Relaxed point defects in ZnGaPS (R3m)

Each is one defect in a periodic cell, named by the atoms that it adds and removes. Nearby atoms may have rearranged, and its site needn't be the most stable one. Unless it was free, the lattice is the bulk crystal's, which may come from another functional.

One interstitial P atom (Ga12P13S12Zn12, charge +1), loosely relaxed in r2SCAN:
49
Lattice="-7.6687 2.2138 -6.2785 -1.9172 -7.7482 -6.2785 -9.5859 1.1069 6.2785" pbc="T T T"
P -9.536 -5.603 -10.203
Ga -9.554 -3.4 -9.397
S -13.439 -3.351 -7.151
S -5.714 -3.4 -7.181
S -3.795 -6.687 -7.129
S -9.573 -3.37 -7.069
S -7.599 -0.024 -7.078
Zn -7.626 -4.491 -6.4
Zn -15.326 -4.467 -6.295
Zn -3.83 -4.494 -6.28
Zn -9.5 -1.159 -6.293
Zn -7.647 2.19 -6.259
Zn -11.532 -4.394 -6.249
P -7.52 -4.477 -4.056
P -5.426 -1.212 -4.133
P -13.501 -1.103 -4.054
P -15.304 -4.515 -3.962
P -3.755 -4.51 -3.951
P -11.462 2.146 -3.998
P -11.486 -4.392 -3.92
P -9.776 -1.062 -3.938
P -17.277 -1.126 -3.809
Ga -15.345 -2.283 -3.254
Ga -5.665 -5.669 -3.21
Ga -13.362 -5.553 -3.186
Ga -3.528 -2.278 -3.238
Ga -11.672 -2.199 -3.188
Ga -5.713 0.987 -3.226
Ga -13.371 1.082 -3.226
Ga -9.568 1.151 -3.176
Ga -9.539 -5.392 -3.093
P -6.391 -2.842 -3.062
Ga -8.275 -1.855 -2.531
S -3.742 -2.26 -0.881
S -5.719 1.013 -0.879
S -13.349 1.089 -0.889
S -9.569 -5.491 -0.773
S -11.567 -2.196 -0.847
S -9.571 1.16 -0.838
S -7.944 -2.085 -0.337
Zn -5.807 -3.29 -0.204
Zn -15.248 -0.081 -0.166
Zn -3.779 -0.063 -0.051
Zn -11.456 0.002 -0.004
Zn -9.832 -3.374 0.187
Zn -7.675 0.198 0.152
P -11.293 0.003 2.321
P -7.558 0.127 2.45
Ga -9.431 -1.093 3.131

One interstitial P atom (Ga12P13S12Zn12, charge +3), loosely relaxed in r2SCAN:
49
Lattice="-7.6687 2.2138 -6.2785 -1.9172 -7.7482 -6.2785 -9.5859 1.1069 6.2785" pbc="T T T"
P -9.568 -5.526 -10.225
Ga -9.544 -3.327 -9.381
S -5.762 -3.332 -7.204
S -3.799 -6.631 -7.116
S -13.425 -3.432 -7.091
S -9.583 -3.313 -7.081
S -7.636 0.026 -7.111
Zn -15.365 -4.52 -6.266
Zn -7.628 -4.402 -6.347
Zn -9.533 -1.088 -6.345
Zn -11.475 -4.463 -6.247
P -13.499 -1.155 -4.059
P -7.564 -4.368 -3.973
P -3.927 -4.388 -3.984
P -5.758 -1.212 -3.987
P -9.755 -1.02 -4.022
P -11.512 2.018 -4.022
P -15.329 -4.494 -3.944
P -11.435 -4.395 -3.929
P -17.305 -1.066 -3.949
Ga -15.408 -2.253 -3.272
Ga -13.357 -5.474 -3.166
Ga -11.608 -2.2 -3.207
Ga -13.457 1.002 -3.203
Ga -9.538 1.134 -3.159
Ga -5.76 -5.91 -3.096
Ga -9.593 -5.541 -3.071
P -5.764 -3.332 -3.057
Ga -7.994 -2.038 -3.097
Ga -3.522 -2.035 -3.15
Ga -5.738 1.139 -3.101
S -11.543 -2.197 -0.875
S -3.77 -2.182 -0.874
S -13.421 1.06 -0.871
S -9.57 1.119 -0.862
S -9.546 -5.516 -0.787
S -7.767 -2.154 -0.811
S -5.74 1.104 -0.799
Zn -5.783 -3.335 -0.151
Zn -13.463 -3.302 -0.087
Zn -15.337 -0.056 -0.089
Zn -11.492 0.001 -0.088
Zn -3.792 0.029 -0.064
Zn -11.479 -6.626 -0.008
Zn -9.676 -3.302 0.004
Zn -7.687 0.049 0.033
P -11.32 0.1 2.247
P -7.601 0.04 2.352
Ga -9.495 -1.085 3.118

One interstitial P atom (Ga12P13S12Zn12, charge -1), loosely relaxed in r2SCAN:
49
Lattice="-7.6687 2.2138 -6.2785 -1.9172 -7.7482 -6.2785 -9.5859 1.1069 6.2785" pbc="T T T"
P -9.521 -5.471 -10.236
Ga -9.545 -3.262 -9.44
S -3.737 -6.551 -7.152
S -7.373 0.07 -7.153
S -13.651 -3.578 -7.065
S -9.427 -3.27 -7.102
S -12.034 -1.333 -7.065
S -5.735 -3.36 -7.039
Zn -11.487 -4.197 -6.304
Zn -9.272 -0.999 -6.294
Zn -15.52 -4.564 -6.208
Zn -7.641 -4.452 -6.217
Zn -13.952 -1.295 -6.039
P -11.447 -4.331 -3.969
P -9.5 -1.044 -3.959
P -15.335 -4.41 -3.887
P -7.621 -4.39 -3.887
P -3.774 -4.354 -3.923
P -17.222 -1.056 -3.916
P -5.672 -1.093 -3.899
P -11.459 2.291 -3.922
P -13.48 -1.075 -3.809
Ga -11.457 -2.123 -3.255
Ga -3.623 -2.077 -3.263
Ga -13.349 -5.462 -3.228
Ga -9.556 -5.462 -3.182
Ga -7.612 -2.176 -3.161
Ga -5.733 1.116 -3.158
Ga -13.376 1.173 -3.181
Ga -9.522 1.178 -3.239
Ga -5.7 -5.464 -3.092
Ga -15.358 -2.205 -3.081
P -3.197 -1.861 -1.014
S -11.485 -2.113 -0.881
S -9.476 1.265 -0.907
S -9.584 -5.462 -0.836
S -7.793 -2.129 -0.816
S -13.368 1.051 -0.837
S -5.723 1.12 -0.816
Zn -11.336 0.126 -0.117
Zn -11.465 -6.601 -0.013
Zn -13.334 -3.282 0.026
Zn -9.665 -3.263 0.022
Zn -7.663 0.085 0.002
Zn -3.785 0.083 0.027
Zn -15.221 -0.061 0.05
P -11.33 0.117 2.188
P -7.597 0.079 2.329
Ga -9.494 -1.039 3.067

One interstitial P atom (Ga12P13S12Zn12, charge -3), loosely relaxed in r2SCAN:
49
Lattice="-7.6687 2.2138 -6.2785 -1.9172 -7.7482 -6.2785 -9.5859 1.1069 6.2785" pbc="T T T"
P -9.53 -5.51 -10.265
Ga -9.601 -3.314 -9.444
S -13.499 -3.492 -7.119
S -9.559 -3.242 -7.091
S -5.774 -3.327 -7.006
S -7.272 -0.034 -7.008
S -3.628 -6.168 -6.936
Zn -9.66 -0.848 -6.403
Zn -11.468 -4.393 -6.284
Zn -15.384 -4.55 -6.207
Zn -7.696 -4.438 -6.245
Zn -13.837 -1.38 -6.145
P -11.531 -4.513 -3.953
P -9.586 -1.108 -4.036
P -11.499 2.21 -4.011
P -15.295 -4.507 -3.86
P -7.659 -4.428 -3.911
P -13.537 -1.187 -3.857
P -17.285 -1.072 -3.872
P -3.825 -4.316 -3.783
P -5.674 -1.148 -3.826
Ga -11.522 -2.27 -3.301
Ga -13.461 1.096 -3.286
Ga -9.54 1.124 -3.335
Ga -9.573 -5.535 -3.191
Ga -5.724 -5.545 -3.196
Ga -7.67 -2.191 -3.201
Ga -5.745 1.083 -3.163
Ga -13.392 -5.828 -3.125
Ga -15.411 -2.28 -3.064
Ga -3.708 -2.122 -2.947
P -2.165 -1.098 -1.612
S -11.453 -2.14 -0.983
S -13.338 1.083 -0.959
S -9.386 1.213 -1.013
S -9.531 -5.527 -0.835
S -7.828 -2.219 -0.84
S -5.683 1.094 -0.812
S -4.362 -2.545 -0.529
Zn -11.286 0.099 -0.427
Zn -11.53 -6.612 -0.059
Zn -3.66 -0.112 -0.087
Zn -7.616 -0.006 -0.007
Zn -9.703 -3.327 0.053
Zn -15.107 -0.036 0.13
Zn -13.316 -3.015 0.192
P -11.489 -0.035 1.773
P -7.727 0.005 2.324
Ga -9.788 -0.974 3.129

One interstitial P atom (Ga12P13S12Zn12, charge +2, atomic moments summing to 0.6 μB), loosely relaxed in r2SCAN:
49
Lattice="-7.6687 2.2138 -6.2785 -1.9172 -7.7482 -6.2785 -9.5859 1.1069 6.2785" pbc="T T T"
P -9.547 -5.573 -10.207
Ga -9.533 -3.368 -9.405
S -5.713 -3.378 -7.174
S -3.798 -6.672 -7.121
S -9.571 -3.353 -7.077
S -13.427 -3.349 -7.129
S -7.622 0 -7.087
Zn -7.626 -4.464 -6.417
Zn -15.325 -4.468 -6.29
Zn -3.834 -4.475 -6.289
Zn -9.516 -1.141 -6.321
Zn -7.648 2.206 -6.263
Zn -11.512 -4.408 -6.247
P -7.543 -4.481 -4.068
P -5.534 -1.178 -4.132
P -15.313 -4.506 -3.958
P -3.759 -4.5 -3.953
P -13.473 -1.118 -3.998
P -9.745 -1.035 -3.96
P -11.489 2.132 -3.999
P -11.473 -4.399 -3.917
P -17.255 -1.106 -3.834
Ga -5.637 -5.693 -3.178
Ga -13.373 -5.54 -3.171
Ga -15.344 -2.282 -3.238
Ga -3.575 -2.265 -3.201
Ga -11.623 -2.209 -3.169
Ga -5.729 1.048 -3.182
Ga -13.395 1.073 -3.204
Ga -9.565 1.17 -3.15
Ga -9.571 -5.457 -3.079
P -6.267 -2.958 -3.134
Ga -8.249 -1.952 -2.615
S -3.776 -2.243 -0.864
S -5.726 1.039 -0.859
S -13.364 1.093 -0.878
S -9.559 -5.497 -0.773
S -11.544 -2.204 -0.836
S -9.579 1.145 -0.829
S -7.855 -2.122 -0.439
Zn -15.278 -0.055 -0.184
Zn -5.749 -3.332 -0.076
Zn -3.783 -0.036 -0.052
Zn -11.478 -0.005 -0.012
Zn -7.679 0.167 0.12
Zn -9.781 -3.361 0.159
P -11.347 0.019 2.315
P -7.588 0.09 2.421
Ga -9.479 -1.088 3.133

One interstitial P atom (Ga12P13S12Zn12, charge -2, atomic moments summing to 0.4 μB), loosely relaxed in r2SCAN:
49
Lattice="-7.6687 2.2138 -6.2785 -1.9172 -7.7482 -6.2785 -9.5859 1.1069 6.2785" pbc="T T T"
P -9.531 -5.503 -10.263
Ga -9.603 -3.287 -9.506
S -3.609 -6.421 -7.189
S -13.478 -3.447 -7.161
S -9.541 -3.258 -7.152
S -5.795 -3.345 -7.013
Zn -9.284 -1.016 -6.374
Zn -15.361 -4.517 -6.263
Zn -11.463 -4.358 -6.334
Zn -7.723 -4.448 -6.245
Zn -14.01 -1.442 -6.131
S -12.089 -0.381 -5.949
P -11.442 -4.381 -4.007
P -9.502 -1.068 -4.013
P -5.717 -1.126 -3.956
P -11.433 2.253 -4.015
P -15.317 -4.448 -3.915
P -7.636 -4.407 -3.923
P -3.842 -4.394 -3.948
P -17.261 -1.081 -3.92
P -13.619 -1.225 -3.786
Ga -3.728 -2.153 -3.291
Ga -11.505 -2.134 -3.329
Ga -13.363 1.062 -3.339
Ga -9.518 1.146 -3.285
Ga -13.318 -5.475 -3.247
Ga -9.554 -5.511 -3.23
Ga -5.719 -5.538 -3.219
Ga -7.645 -2.176 -3.221
Ga -5.731 1.078 -3.232
Ga -15.456 -2.281 -3.045
P -3.163 -1.823 -1.11
S -9.512 -5.5 -0.867
S -7.796 -2.19 -0.882
S -11.468 -2.124 -0.892
S -13.314 1.08 -0.903
S -5.675 1.125 -0.877
S -16.949 1.19 -0.917
S -9.472 1.177 -0.933
Zn -7.589 0.014 -0.058
Zn -11.354 0.079 -0.084
Zn -3.612 0.221 -0.101
Zn -11.419 -6.599 -0.042
Zn -9.659 -3.305 0.011
Zn -13.349 -3.186 0.002
Zn -15.185 -0.003 -0.004
P -11.372 0.075 2.237
P -7.6 0.035 2.266
Ga -9.484 -1.047 3.027

One interstitial P atom (Ga12P13S12Zn12, charge -4, atomic moments summing to 0.5 μB), loosely relaxed in r2SCAN:
49
Lattice="-7.6687 2.2138 -6.2785 -1.9172 -7.7482 -6.2785 -9.5859 1.1069 6.2785" pbc="T T T"
P -9.518 -5.499 -10.223
Ga -9.593 -3.303 -9.426
S -13.494 -3.481 -7.113
S -9.543 -3.238 -7.074
S -5.75 -3.327 -6.995
S -3.619 -6.214 -6.86
S -7.223 -0.032 -6.87
Zn -9.545 -0.822 -6.394
Zn -11.449 -4.392 -6.283
Zn -15.391 -4.547 -6.209
Zn -7.683 -4.438 -6.236
Zn -13.817 -1.349 -6.164
P -11.541 -4.523 -3.963
P -9.599 -1.119 -4.026
P -11.51 2.201 -4.023
P -15.31 -4.499 -3.864
P -7.668 -4.431 -3.905
P -13.551 -1.181 -3.868
P -17.3 -1.048 -3.864
P -3.836 -4.333 -3.759
P -5.673 -1.159 -3.766
Ga -11.539 -2.281 -3.327
Ga -13.492 1.114 -3.33
Ga -9.548 1.122 -3.349
Ga -5.737 -5.564 -3.194
Ga -9.584 -5.537 -3.201
Ga -7.687 -2.193 -3.19
Ga -5.738 1.086 -3.15
Ga -15.426 -2.266 -3.067
Ga -3.715 -2.144 -2.921
P -2.079 -1.153 -1.678
S -11.458 -2.164 -1.012
S -13.37 1.11 -1.01
S -9.402 1.211 -1.023
S -9.526 -5.51 -0.841
S -7.833 -2.204 -0.829
S -5.659 1.098 -0.799
S -4.318 -2.505 -0.482
Zn -11.327 0.109 -0.517
Zn -3.58 -0.085 -0.111
Zn -11.479 -6.62 -0.009
Zn -7.611 0.023 -0.003
Zn -9.71 -3.315 0.068
Zn -13.297 -3.037 0.214
Zn -15.056 -0.048 0.202
P -11.639 -0.089 1.65
P -7.767 0.011 2.316
Ga -9.901 -0.92 3.078
Ga -11.502 1.847 3.051

One interstitial Zn atom (Ga12P12S12Zn13, charge +2), relaxed in r2SCAN:
49
Lattice="-7.6687 2.2138 -6.2785 -1.9172 -7.7482 -6.2785 -9.5859 1.1069 6.2785" pbc="T T T"
P -9.587 -5.535 -10.247
Ga -9.488 -3.356 -9.468
S -5.738 -3.316 -7.162
S -3.819 -6.653 -7.128
S -13.414 -3.308 -7.083
S -9.597 -3.299 -7.139
S -7.672 0.021 -7.129
Zn -7.755 -4.476 -6.345
Zn -15.336 -4.433 -6.295
Zn -11.503 -4.439 -6.288
Zn -9.561 -1.1 -6.267
Zn -5.725 -3.302 -4.824
P -15.305 -4.425 -3.957
P -11.488 -4.404 -3.957
P -17.238 -1.079 -3.958
P -13.386 -1.086 -3.957
P -7.653 -4.419 -3.92
P -3.805 -4.425 -3.916
P -9.586 -1.088 -3.936
P -5.738 -1.081 -3.919
P -11.488 2.205 -3.934
Ga -15.307 -2.194 -3.332
Ga -9.643 -5.565 -3.181
Ga -13.386 -5.517 -3.194
Ga -11.492 -2.205 -3.198
Ga -13.409 1.113 -3.196
Ga -9.575 1.114 -3.173
Ga -5.733 1.21 -3.19
Ga -5.73 -5.606 -3.103
Ga -7.721 -2.16 -3.105
Ga -3.742 -2.158 -3.108
S -9.561 -5.526 -0.857
S -11.464 -2.189 -0.855
S -13.378 1.119 -0.854
S -5.738 1.085 -0.86
S -7.656 -2.215 -0.807
S -3.798 -2.193 -0.81
S -9.573 1.113 -0.843
Zn -13.287 -3.376 -0.057
Zn -15.322 0.133 -0.064
Zn -11.48 -6.628 -0.027
Zn -9.585 -3.325 -0.017
Zn -5.722 -3.303 -0.009
Zn -11.482 0.008 0.001
Zn -7.677 0.002 -0.009
Zn -3.817 0.018 0.014
P -11.463 0.022 2.335
P -7.64 0.005 2.322
Ga -9.552 -1.084 3.086

One interstitial Ga atom (Ga13P12S12Zn12, charge +3), loosely relaxed in r2SCAN:
49
Lattice="-7.6687 2.2138 -6.2785 -1.9172 -7.7482 -6.2785 -9.5859 1.1069 6.2785" pbc="T T T"
P -9.616 -5.55 -10.254
Ga -9.473 -3.386 -9.456
S -3.831 -6.674 -7.125
S -13.428 -3.317 -7.067
S -9.632 -3.297 -7.142
S -5.761 -3.327 -7.106
S -7.692 0.014 -7.125
Zn -7.826 -4.512 -6.361
Zn -11.522 -4.452 -6.281
Zn -15.346 -4.443 -6.292
Zn -13.412 -1.105 -6.268
Zn -9.582 -1.099 -6.267
Ga -5.749 -3.319 -4.784
P -15.321 -4.441 -3.951
P -11.503 -4.409 -3.951
P -17.252 -1.086 -3.954
P -7.646 -4.416 -3.929
P -3.844 -4.425 -3.918
P -13.396 -1.095 -3.936
P -9.614 -1.096 -3.939
P -5.755 -1.115 -3.916
P -11.505 2.181 -3.937
Ga -15.32 -2.206 -3.365
Ga -9.7 -5.6 -3.153
Ga -13.399 -5.528 -3.185
Ga -11.506 -2.217 -3.182
Ga -13.425 1.103 -3.184
Ga -9.599 1.097 -3.157
Ga -5.756 1.237 -3.173
Ga -5.745 -5.655 -3.068
Ga -3.725 -2.151 -3.074
Ga -7.77 -2.15 -3.07
S -5.759 1.059 -0.859
S -9.569 -5.531 -0.848
S -11.476 -2.196 -0.844
S -7.667 -2.222 -0.79
S -3.826 -2.205 -0.794
S -13.388 1.114 -0.847
S -9.591 1.108 -0.836
Zn -13.281 -3.404 -0.09
Zn -15.336 0.16 -0.085
Zn -11.487 -6.637 -0.033
Zn -9.597 -3.329 -0.015
Zn -11.497 0.002 0
Zn -7.706 -0.004 -0.005
Zn -3.83 0.008 0.013
P -11.467 0.02 2.331
P -7.652 -0.007 2.325
Ga -9.567 -1.09 3.094

One interstitial Ga atom (Ga13P12S12Zn12, charge +2, atomic moments summing to 0.7 μB), relaxed in r2SCAN:
49
Lattice="-7.6687 2.2138 -6.2785 -1.9172 -7.7482 -6.2785 -9.5859 1.1069 6.2785" pbc="T T T"
P -9.615 -5.55 -10.229
Ga -9.499 -3.364 -9.451
S -5.754 -3.327 -7.193
S -3.835 -6.663 -7.123
S -13.425 -3.314 -7.077
S -9.618 -3.305 -7.122
S -7.69 0.01 -7.125
Zn -7.812 -4.51 -6.328
Zn -15.349 -4.442 -6.29
Zn -11.519 -4.446 -6.272
Zn -9.578 -1.103 -6.264
Ga -5.764 -3.326 -4.815
P -15.324 -4.438 -3.957
P -17.252 -1.092 -3.958
P -13.394 -1.096 -3.961
P -11.514 -4.418 -3.941
P -7.698 -4.444 -3.901
P -3.806 -4.431 -3.909
P -9.606 -1.098 -3.934
P -5.743 -1.079 -3.913
P -11.504 2.19 -3.932
Ga -15.315 -2.204 -3.345
Ga -13.411 -5.521 -3.186
Ga -11.507 -2.218 -3.197
Ga -13.425 1.1 -3.199
Ga -9.596 1.099 -3.159
Ga -5.749 1.204 -3.171
Ga -9.686 -5.593 -3.142
Ga -5.747 -5.629 -3.091
Ga -7.747 -2.163 -3.09
Ga -3.733 -2.153 -3.102
S -11.474 -2.194 -0.855
S -13.391 1.113 -0.857
S -9.592 -5.545 -0.823
S -7.665 -2.22 -0.797
S -3.809 -2.194 -0.809
S -9.589 1.11 -0.83
S -5.759 1.07 -0.842
Zn -13.29 -3.386 -0.073
Zn -15.333 0.138 -0.077
Zn -9.597 -3.334 -0.012
Zn -5.727 -3.307 -0.009
Zn -11.499 0.003 0.004
Zn -7.701 -0.005 0.006
Zn -3.831 0.016 0.018
Zn -0.004 -0.005 -0.003
P -11.464 0.023 2.335
P -7.665 -0.015 2.336
Ga -9.57 -1.106 3.089

S in place of one Zn atom (Ga12P12S13Zn11, charge +2), loosely relaxed in r2SCAN:
48
Lattice="-7.6687 2.2138 -6.2785 -1.9172 -7.7482 -6.2785 -9.5859 1.1069 6.2785" pbc="T T T"
S -9.661 -5.533 -12.421
P -9.639 -5.529 -10.311
Ga -9.604 -3.195 -9.491
S -9.587 -3.382 -7.17
S -13.365 -3.313 -7.116
S -5.739 -3.333 -7.119
S -7.711 -0.17 -7.11
S -3.934 -6.632 -7.048
Zn -11.502 -4.46 -6.265
Zn -15.232 -4.439 -6.263
Zn -7.662 -4.43 -6.282
Zn -9.682 -1.197 -6.274
P -9.596 -1.15 -3.95
P -5.763 -1.133 -3.956
P -15.298 -4.417 -3.912
P -11.485 -4.439 -3.918
P -7.658 -4.419 -3.941
P -3.866 -4.404 -3.942
P -17.225 -1.098 -3.929
P -13.417 -1.104 -3.942
P -11.559 2.234 -3.942
Ga -13.379 -5.563 -3.197
Ga -9.559 -5.521 -3.171
Ga -5.761 -5.527 -3.168
Ga -15.313 -2.203 -3.171
Ga -11.525 -2.227 -3.18
Ga -7.673 -2.215 -3.171
Ga -3.838 -2.199 -3.177
Ga -9.732 1.033 -3.205
Ga -5.668 1.045 -3.235
Ga -13.456 1.094 -3.174
S -9.591 1.105 -0.879
S -5.797 1.131 -0.902
S -9.356 -5.409 -0.837
S -11.479 -2.215 -0.839
S -7.635 -2.165 -0.842
S -3.845 -2.223 -0.846
S -13.411 1.12 -0.835
Zn -5.766 -3.326 0.001
Zn -13.395 -3.241 0.023
Zn -9.535 -3.229 0.004
Zn -3.97 -0.057 0.017
Zn -15.276 -0.033 0.004
Zn -11.512 -0.006 -0.005
Zn -7.692 0.018 0.012
P -11.509 -0.008 2.342
P -7.677 0.02 2.355
Ga -9.59 -1.08 3.079

S in place of one Zn atom (Ga12P12S13Zn11, charge +1, atomic moments summing to 0.7 μB), loosely relaxed in r2SCAN:
48
Lattice="-7.6687 2.2138 -6.2785 -1.9172 -7.7482 -6.2785 -9.5859 1.1069 6.2785" pbc="T T T"
P -9.726 -5.449 -10.206
Ga -9.601 -3.197 -9.431
S -7.673 -0.203 -7.188
S -9.572 -3.35 -7.116
S -13.336 -3.321 -7.115
S -5.718 -3.341 -7.143
S -3.977 -6.633 -6.955
Zn -15.2 -4.468 -6.271
Zn -7.633 -4.422 -6.301
Zn -13.426 -1.119 -6.282
Zn -9.599 -1.127 -6.293
Zn -11.481 -4.456 -6.25
S -2.127 -7.459 -6.057
P -7.651 -4.424 -3.969
P -17.236 -1.135 -3.97
P -9.596 -1.132 -3.954
P -5.779 -1.111 -3.983
P -11.469 -4.454 -3.898
P -15.292 -4.446 -3.914
P -3.856 -4.382 -3.919
P -13.416 -1.118 -3.946
P -11.578 2.227 -3.911
Ga -5.739 1.09 -3.288
Ga -13.369 -5.583 -3.19
Ga -9.526 -5.555 -3.178
Ga -5.754 -5.518 -3.172
Ga -15.319 -2.222 -3.2
Ga -11.513 -2.23 -3.19
Ga -7.675 -2.218 -3.194
Ga -3.859 -2.171 -3.176
Ga -9.721 1.048 -3.183
Ga -13.47 1.084 -3.172
S -9.277 -5.47 -0.892
S -7.634 -2.189 -0.859
S -9.599 1.1 -0.855
S -5.814 1.14 -0.927
S -11.458 -2.237 -0.842
S -3.844 -2.211 -0.838
S -13.398 1.084 -0.836
Zn -9.521 -3.338 -0.035
Zn -13.391 -3.217 0.043
Zn -15.322 -0.021 -0.034
Zn -11.505 -0.025 0.002
Zn -7.688 -0.008 -0.012
Zn -4.036 -0.069 0.053
P -7.682 -0.005 2.323
P -11.499 -0.029 2.351
Ga -9.575 -1.137 3.074

S in place of one Ga atom (Ga11P12S13Zn12, charge +3), loosely relaxed in r2SCAN:
48
Lattice="-7.6687 2.2138 -6.2785 -1.9172 -7.7482 -6.2785 -9.5859 1.1069 6.2785" pbc="T T T"
P -9.528 -5.507 -10.246
Ga -9.602 -3.299 -9.484
S -3.843 -6.633 -7.122
S -13.39 -3.329 -7.062
S -9.574 -3.299 -7.133
S -5.787 -3.338 -7.091
S -7.667 -0.009 -7.122
Zn -11.433 -4.459 -6.366
Zn -7.715 -4.456 -6.35
Zn -15.28 -4.475 -6.275
Zn -3.871 -4.434 -6.278
Zn -13.398 -1.097 -6.27
Zn -9.596 -1.102 -6.287
Zn -5.778 -1.131 -6.277
P -7.73 -4.468 -3.9
P -15.31 -4.433 -3.943
P -11.437 -4.445 -3.936
P -3.887 -4.432 -3.942
P -5.775 -1.155 -3.94
P -17.239 -1.094 -3.948
P -13.454 -1.129 -3.93
P -9.579 -1.081 -3.944
P -11.469 2.198 -3.942
Ga -13.423 -5.605 -3.155
S -9.578 -5.535 -3.234
Ga -3.86 -2.236 -3.164
Ga -9.525 1.134 -3.205
Ga -5.735 1.074 -3.201
Ga -5.72 -5.614 -3.112
Ga -15.36 -2.235 -3.148
Ga -7.717 -2.151 -3.111
Ga -11.469 -2.126 -3.124
Ga -13.319 1.086 -3.122
S -9.564 -5.528 -0.921
S -9.595 1.098 -0.85
S -11.522 -2.222 -0.819
S -7.659 -2.186 -0.781
S -3.83 -2.22 -0.831
S -13.431 1.087 -0.818
S -5.72 1.098 -0.85
Zn -7.658 0.071 -0.088
Zn -9.596 -3.259 -0.003
Zn -11.509 -0.009 -0.003
Zn -3.828 -0.023 -0.007
Zn -0.064 -0.034 -0.016
P -11.532 -0.024 2.328
P -7.648 0.073 2.349
Ga -9.644 -1.087 3.124

S in place of one Ga atom (Ga11P12S13Zn12, charge +1), loosely relaxed in r2SCAN:
48
Lattice="-7.6687 2.2138 -6.2785 -1.9172 -7.7482 -6.2785 -9.5859 1.1069 6.2785" pbc="T T T"
Zn -9.552 -5.512 -12.445
P -9.565 -5.527 -10.136
Ga -9.587 -3.286 -9.479
S -3.798 -6.66 -7.07
S -13.452 -3.33 -7.124
S -9.593 -3.284 -7.135
S -5.748 -3.318 -7.123
S -7.669 0.044 -7.068
Zn -11.505 -4.427 -6.406
Zn -7.681 -4.437 -6.439
Zn -3.847 -4.438 -6.285
Zn -9.591 -1.086 -6.278
Zn -5.769 -1.113 -6.286
Zn -15.358 -4.433 -6.195
P -7.727 -4.469 -4.089
P -11.445 -4.447 -4.052
P -15.25 -4.457 -3.875
P -3.881 -4.431 -3.947
P -13.443 -1.123 -3.944
P -9.584 -1.088 -3.938
P -5.772 -1.148 -3.948
P -17.235 -1.022 -3.878
P -11.48 2.197 -3.942
S -9.564 -5.529 -3.449
Ga -5.776 -5.579 -3.173
Ga -15.359 -2.227 -3.182
Ga -7.711 -2.223 -3.178
Ga -3.852 -2.229 -3.18
Ga -9.556 1.119 -3.157
Ga -5.716 1.083 -3.199
Ga -13.359 -5.587 -3.108
Ga -11.47 -2.181 -3.147
Ga -13.372 1.115 -3.148
S -7.691 -2.248 -0.851
S -5.717 1.077 -0.856
S -11.498 -2.229 -0.822
S -3.844 -2.228 -0.84
S -13.428 1.111 -0.823
S -9.608 1.085 -0.829
S -9.575 -5.535 -0.489
Zn -7.658 -0.016 -0.132
Zn -5.763 -3.331 -0.012
Zn -11.529 -0.019 0.01
Zn -3.813 -0.024 -0.006
Zn -9.597 -3.345 0.08
P -7.656 0.052 2.222
P -11.518 -0.013 2.351
Ga -9.598 -1.034 3.172

S in place of one Ga atom (Ga11P12S13Zn12, charge +2, atomic moments summing to 0.7 μB), relaxed in r2SCAN:
48
Lattice="-7.6687 2.2138 -6.2785 -1.9172 -7.7482 -6.2785 -9.5859 1.1069 6.2785" pbc="T T T"
P -9.544 -5.515 -10.177
Ga -9.605 -3.286 -9.473
S -3.812 -6.652 -7.099
S -13.433 -3.325 -7.108
S -9.581 -3.3 -7.133
S -5.759 -3.322 -7.11
S -7.669 0.02 -7.099
Zn -11.484 -4.437 -6.391
Zn -7.683 -4.447 -6.392
Zn -3.856 -4.438 -6.282
Zn -9.595 -1.099 -6.291
Zn -5.77 -1.118 -6.283
Zn -15.298 -4.466 -6.226
Zn -7.688 2.198 -6.22
P -7.74 -4.47 -4.009
P -11.442 -4.446 -4.014
P -9.586 -1.081 -3.95
P -15.278 -4.447 -3.898
P -3.887 -4.429 -3.947
P -5.775 -1.154 -3.948
P -17.243 -1.058 -3.904
P -13.449 -1.124 -3.94
P -11.479 2.197 -3.95
S -9.575 -5.529 -3.357
Ga -5.76 -5.592 -3.158
Ga -15.358 -2.227 -3.165
Ga -7.721 -2.192 -3.159
Ga -3.854 -2.228 -3.176
Ga -9.55 1.126 -3.183
Ga -5.723 1.07 -3.194
Ga -13.379 -5.597 -3.137
Ga -11.471 -2.159 -3.144
Ga -13.354 1.106 -3.144
S -5.723 1.085 -0.854
S -11.508 -2.227 -0.824
S -7.675 -2.227 -0.83
S -3.836 -2.222 -0.839
S -13.425 1.099 -0.824
S -9.595 1.096 -0.847
S -9.566 -5.531 -0.532
Zn -7.66 0.013 -0.107
Zn -9.593 -3.279 0.046
Zn -5.745 -3.322 -0.004
Zn -11.509 -0.012 -0.005
Zn -3.823 -0.022 -0.013
P -11.52 -0.019 2.334
P -7.654 0.062 2.267
Ga -9.612 -1.056 3.141
